Relaxed structures from a DFT study of a free-standing (0001) film of 6 cation layers cut from wurtzite (P63mc) AlN; 2×2 cell, with 1 × (N³⁻ added on the positive face and N³⁻ taken off on the negative face) per 33 Å² cell

They can include metastable forms, forms that only their symmetry keeps from distorting, and reference structures, such as a clean host or a free molecule. Many lattices were held, and may come from another functional. Learned potentials proposed many of the starting structures, and made any amorphous part.

A film (24 Al and 24 N atoms), relaxed in r2SCAN+rVV10:
48
Lattice="6.2034 0 0 3.1017 5.3723 0 0 0 28.1" pbc="T T F"
N 1.576 0.91 6.986
N 4.637 0.91 6.992
N 3.106 3.561 6.992
Al 3.105 1.793 7.435
Al 6.209 1.566 7.497
Al 4.46 4.594 7.497
Al 7.955 4.593 7.499
N 3.105 1.793 9.403
N 6.21 1.819 9.367
N 4.68 4.469 9.367
N 7.737 4.467 9.37
Al 1.578 0.912 9.934
Al 4.635 0.913 9.928
Al 3.108 3.558 9.928
Al 6.207 3.584 9.972
N 1.55 0.896 11.845
N 4.664 0.899 11.834
N 3.11 3.591 11.834
N 6.206 3.584 11.855
Al 3.109 1.796 12.413
Al 6.206 1.791 12.435
Al 4.654 4.48 12.435
Al 7.764 4.483 12.414
N 3.111 1.797 14.325
N 6.206 1.796 14.337
N 4.658 4.477 14.337
N 7.761 4.482 14.297
Al 1.558 0.9 14.899
Al 4.657 0.879 14.91
Al 3.089 3.595 14.909
Al 6.228 3.597 14.91
N 1.558 0.9 16.798
N 4.658 0.864 16.807
N 3.076 3.603 16.807
N 6.241 3.604 16.807
Al 3.133 1.809 17.329
Al 6.185 1.809 17.326
Al 4.659 4.453 17.326
Al 7.76 4.481 17.581
N 3.089 1.784 19.191
N 6.228 1.784 19.189
N 4.659 4.503 19.189
Al 1.557 0.899 19.355
N 7.761 4.481 19.672
Al 4.659 1.115 20.041
Al 3.295 3.478 20.041
Al 6.024 3.478 20.04
N 4.66 2.691 21.114
